Relaxed point defects in GeHfO4 (I41/a)

Each is one defect in a periodic cell, named by the atoms that it adds and removes. Nearby atoms may have rearranged, and its site needn't be the most stable one. Unless it was free, the lattice is the bulk crystal's, which may come from another functional.

One interstitial Mg atom (Ge16Hf16MgO64, charge +2), loosely relaxed in r2SCAN:
97
Lattice="-9.7084 0 0 0 -9.7084 0 -4.8542 -4.8542 10.5205" pbc="T T T"
Hf -7.293 -7.286 0.003
Hf -7.258 -2.405 0.001
Hf -2.491 -7.472 0.063
Ge -9.595 -4.87 0.104
Ge -4.957 -4.819 0.108
Hf -2.351 -2.216 0.064
O -1.37 -5.701 0.778
O -3.472 -3.987 0.777
O -3.602 -8.925 0.9
O -8.394 -8.833 0.886
O -6.228 -5.72 0.918
O -8.324 -3.971 0.917
O -6.157 -0.858 0.886
O -1.242 -0.765 0.902
O -8.499 -6.36 1.722
O -6.051 -3.333 1.719
O -6.183 -8.11 1.768
O -1.353 -8.103 1.784
O -3.569 -6.419 1.792
O -1.275 -3.27 1.792
O -8.369 -1.58 1.768
O -3.493 -1.585 1.785
Hf -7.277 -9.698 2.638
Ge -9.723 -7.282 2.649
Ge -4.831 -2.407 2.649
Hf -2.422 -9.698 2.676
Ge -4.877 -7.277 2.657
Hf -7.277 -4.846 2.67
Hf -2.421 -4.845 2.669
Ge -9.676 -2.41 2.657
O -10.569 -10.827 3.51
O -5.698 -10.821 3.499
O -8.859 -8.58 3.496
O -3.989 -8.572 3.509
O -10.567 -5.954 3.492
O -5.717 -5.97 3.538
O -8.835 -3.716 3.539
O -3.984 -3.733 3.494
O -8.171 -10.835 4.358
O -3.277 -10.826 4.381
O -11.28 -8.571 4.38
O -6.388 -8.564 4.36
O -8.148 -5.989 4.383
O -3.263 -5.945 4.417
O -11.291 -3.746 4.417
O -6.403 -3.699 4.382
Hf -9.763 -9.743 5.231
Hf -4.794 -9.651 5.232
Ge -7.229 -7.255 5.231
Ge -7.329 -2.438 5.225
Ge -12.1 -7.25 5.264
Hf -9.714 -4.857 5.277
Hf -4.839 -4.835 5.277
Ge -2.454 -2.439 5.261
O -10.877 -11.298 6.138
O -6.157 -11.107 6.133
O -8.412 -8.286 6.129
O -3.679 -8.099 6.138
O -10.747 -6.471 6.123
O -3.807 -3.218 6.124
O -5.983 -6.37 6.157
O -8.572 -3.321 6.157
O -8.732 -10.614 6.96
O -3.746 -10.54 7.015
O -10.814 -8.859 7.014
O -5.827 -8.785 6.96
O -8.564 -5.755 7.02
O -3.715 -5.679 7.032
O -10.838 -4.011 7.032
O -5.988 -3.934 7.02
Ge -7.272 -9.71 7.36
Hf -9.747 -12.15 7.895
Hf -4.881 -12.075 7.897
Ge -12.133 -9.7 7.881
Hf -9.667 -7.331 7.893
Hf -4.81 -7.25 7.895
Ge -12.13 -4.847 7.935
Ge -7.277 -4.844 7.851
O -6.506 -10.925 8.598
O -8.047 -8.484 8.59
O -13.023 -13.257 8.783
O -8.161 -13.295 8.795
O -11.284 -11.006 8.777
O -12.981 -8.396 8.778
O -11.238 -6.146 8.783
O -6.393 -6.102 8.795
O -13.72 -11.007 9.643
O -10.541 -8.395 9.641
O -10.577 -13.252 9.653
O -5.712 -13.204 9.664
O -8.841 -6.199 9.664
O -13.686 -6.15 9.653
O -8.847 -10.979 9.763
O -5.708 -8.42 9.761
Mg -7.277 -9.699 9.871
Ge -14.511 -14.511 10.474
Ge -9.749 -4.89 10.472

One interstitial Mg atom (Ge16Hf16MgO64), loosely relaxed in r2SCAN:
97
Lattice="-9.7084 0 0 0 -9.7084 0 -4.8542 -4.8542 10.5205" pbc="T T T"
Hf -7.261 -7.317 0.003
Hf -7.232 -2.405 0.03
Hf -2.528 -7.432 0.123
Ge -9.455 -4.869 0.073
Ge -4.906 -4.829 0.105
Hf -2.347 -2.115 0.057
O -3.466 -3.95 0.776
O -3.602 -8.953 0.924
O -8.418 -8.83 0.898
O -1.635 -5.842 0.93
O -6.189 -5.74 0.913
O -6.169 -0.838 0.895
O -1.203 -0.728 0.927
O -8.099 -3.934 0.973
O -8.456 -6.368 1.727
O -6.207 -8.143 1.806
O -1.379 -8.125 1.85
O -3.719 -6.437 1.825
O -5.955 -3.311 1.75
O -1.3 -3.268 1.775
O -8.369 -1.577 1.796
O -3.491 -1.557 1.83
Hf -7.31 -9.707 2.648
Ge -9.715 -7.273 2.612
Hf -2.432 -4.908 2.63
Ge -9.695 -2.433 2.63
Hf -2.417 -9.7 2.7
Ge -4.946 -7.309 2.734
Hf -7.246 -4.807 2.653
Ge -4.789 -2.394 2.715
O -10.571 -10.852 3.524
O -5.708 -10.806 3.522
O -8.883 -8.58 3.497
O -4.001 -8.594 3.545
O -10.556 -5.974 3.507
O -8.835 -3.711 3.539
O -3.956 -3.733 3.549
O -5.738 -5.968 3.599
O -3.294 -10.85 4.401
O -8.162 -10.82 4.381
O -11.313 -8.609 4.429
O -6.399 -8.533 4.373
O -8.151 -5.974 4.39
O -3.264 -5.966 4.42
O -11.276 -3.77 4.41
O -6.39 -3.682 4.381
Hf -9.767 -9.746 5.242
Ge -2.438 -2.462 5.246
Ge -7.313 -2.426 5.233
Hf -4.81 -9.656 5.259
Ge -12.132 -7.274 5.292
Ge -7.258 -7.242 5.258
Hf -9.72 -4.879 5.262
Hf -4.832 -4.833 5.297
O -10.85 -11.331 6.119
O -6.136 -11.116 6.144
O -8.487 -8.248 6.113
O -10.778 -6.476 6.131
O -3.731 -8.094 6.156
O -6.027 -6.347 6.199
O -8.534 -3.357 6.157
O -3.761 -3.231 6.158
O -8.704 -10.643 6.932
O -5.892 -8.77 6.938
O -3.741 -10.525 7.01
O -10.85 -8.878 7.027
O -8.58 -5.758 7.022
O -3.735 -5.697 7.016
O -10.824 -4.03 7.036
O -5.97 -3.889 6.99
Ge -7.274 -9.748 7.432
Ge -7.31 -4.755 7.782
Hf -9.74 -12.154 7.896
Hf -4.827 -12.072 7.939
Ge -12.153 -9.712 7.942
Hf -9.674 -7.363 7.895
Ge -12.121 -4.906 7.903
Hf -4.906 -7.232 7.959
O -6.442 -10.886 8.627
O -8.134 -8.569 8.58
O -13.021 -13.384 8.81
O -8.165 -13.241 8.769
O -11.22 -11.013 8.754
O -13.034 -8.415 8.812
O -11.236 -6.188 8.76
O -6.381 -5.858 8.825
O -13.535 -11.151 9.545
O -10.555 -8.423 9.645
O -5.893 -8.064 9.59
O -10.546 -13.258 9.659
O -5.703 -13.111 9.708
O -8.807 -10.963 9.745
O -13.666 -6.156 9.671
O -8.872 -6.198 9.652
Mg -7.089 -9.618 9.959
Ge -4.804 -14.483 10.409
Ge -9.744 -4.893 10.495

One interstitial Mg atom (Ge16Hf16MgO64, charge +1, atomic moments summing to 0.9 μB), loosely relaxed in r2SCAN:
97
Lattice="-9.7084 0 0 0 -9.7084 0 -4.8542 -4.8542 10.5205" pbc="T T T"
Hf -7.288 -7.288 0.006
Hf -7.242 -2.4 0.022
Hf -2.505 -7.447 0.091
Ge -9.554 -4.864 0.136
Ge -4.94 -4.81 0.127
Hf -2.336 -2.18 0.063
O -1.508 -5.767 0.826
O -3.468 -3.961 0.783
O -3.603 -8.93 0.919
O -8.405 -8.824 0.9
O -6.208 -5.731 0.925
O -6.16 -0.842 0.895
O -1.222 -0.748 0.917
O -8.19 -3.935 0.954
O -8.465 -6.365 1.741
O -5.982 -3.326 1.73
O -6.194 -8.121 1.792
O -1.363 -8.106 1.817
O -3.632 -6.421 1.811
O -1.282 -3.267 1.798
O -8.365 -1.567 1.789
O -3.482 -1.567 1.809
Hf -7.286 -9.697 2.649
Ge -9.713 -7.277 2.637
Hf -2.417 -9.692 2.689
Ge -4.905 -7.287 2.692
Hf -2.417 -4.874 2.65
Hf -7.262 -4.823 2.664
Ge -9.678 -2.415 2.65
Ge -4.799 -2.398 2.685
O -10.568 -10.835 3.521
O -5.698 -10.813 3.512
O -8.87 -8.581 3.502
O -3.995 -8.58 3.531
O -10.556 -5.959 3.498
O -3.96 -3.732 3.524
O -5.72 -5.965 3.569
O -8.828 -3.703 3.552
O -8.163 -10.823 4.377
O -3.285 -10.838 4.394
O -11.296 -8.586 4.407
O -6.396 -8.552 4.375
O -8.146 -5.976 4.391
O -3.26 -5.952 4.424
O -11.282 -3.759 4.42
O -6.391 -3.688 4.385
Hf -9.766 -9.742 5.24
Hf -4.802 -9.655 5.247
Ge -7.246 -7.248 5.248
Ge -7.324 -2.435 5.231
Ge -12.117 -7.261 5.283
Hf -9.715 -4.864 5.275
Hf -4.836 -4.838 5.291
Ge -2.447 -2.451 5.258
O -10.865 -11.314 6.133
O -6.144 -11.118 6.142
O -8.456 -8.26 6.121
O -10.764 -6.47 6.131
O -3.782 -3.229 6.148
O -3.705 -8.099 6.153
O -6.003 -6.362 6.18
O -8.553 -3.337 6.166
O -8.723 -10.624 6.951
O -3.747 -10.533 7.021
O -10.832 -8.867 7.023
O -5.86 -8.78 6.951
O -8.576 -5.752 7.026
O -3.729 -5.695 7.035
O -10.832 -4.019 7.04
O -5.977 -3.922 7.018
Ge -7.273 -9.732 7.395
Ge -7.293 -4.808 7.829
Hf -9.75 -12.15 7.903
Hf -4.858 -12.073 7.925
Ge -12.145 -9.701 7.912
Hf -9.669 -7.341 7.896
Hf -4.857 -7.253 7.938
Ge -12.129 -4.873 7.923
O -6.486 -10.908 8.614
O -8.08 -8.512 8.578
O -13.022 -13.313 8.802
O -8.169 -13.273 8.79
O -11.276 -11.017 8.77
O -13.003 -8.402 8.799
O -11.236 -6.161 8.774
O -6.402 -6.025 8.805
O -13.671 -11.08 9.622
O -10.548 -8.408 9.642
O -10.564 -13.247 9.664
O -5.718 -13.181 9.68
O -5.772 -8.278 9.71
O -13.68 -6.151 9.668
O -8.854 -6.201 9.669
O -8.838 -10.959 9.76
Mg -7.234 -9.666 9.9
Ge -14.506 -14.496 10.456
Ge -9.743 -4.886 10.486
